Relaxed crystal structures

Y2GeO5 (C2/c), relaxed in r2SCAN+rVV10:
{"group": "C2/c", "cell": {"a": 14.868, "b": 6.778, "c": 10.387, "beta": 122.02}, "sites": [["Y", "8f", 0.0346, 0.2423, 0.4619], ["Y", "8f", 0.1362, 0.135, 0.8345], ["Ge", "8f", 0.1848, 0.405, 0.3112], ["O", "8f", 0.0184, 0.0991, 0.8997], ["O", "8f", 0.0822, 0.5053, 0.1401], ["O", "8f", 0.115, 0.1989, 0.3188], ["O", "8f", 0.1969, 0.1529, 0.6742], ["O", "8f", 0.2037, 0.4312, 0.9534]]}

Nd2O3 (P-3m1), relaxed in r2SCAN+rVV10:
{"group": "P-3m1", "cell": {"a": 3.843, "c": 5.986}, "sites": [["Nd", "2d", "1/3", "2/3", 0.2469], ["O", "1a", 0, 0, 0], ["O", "2d", "1/3", "2/3", 0.646]]}

PrGeO (R-3m), relaxed in r2SCAN+rVV10:
{"group": "R-3m", "cell": {"a": 3.993, "c": 25.519}, "sites": [["Pr", "6c", 0, 0, 0.1077], ["Ge", "6c", 0, 0, 0.3534], ["O", "6c", 0, 0, 0.201]]}
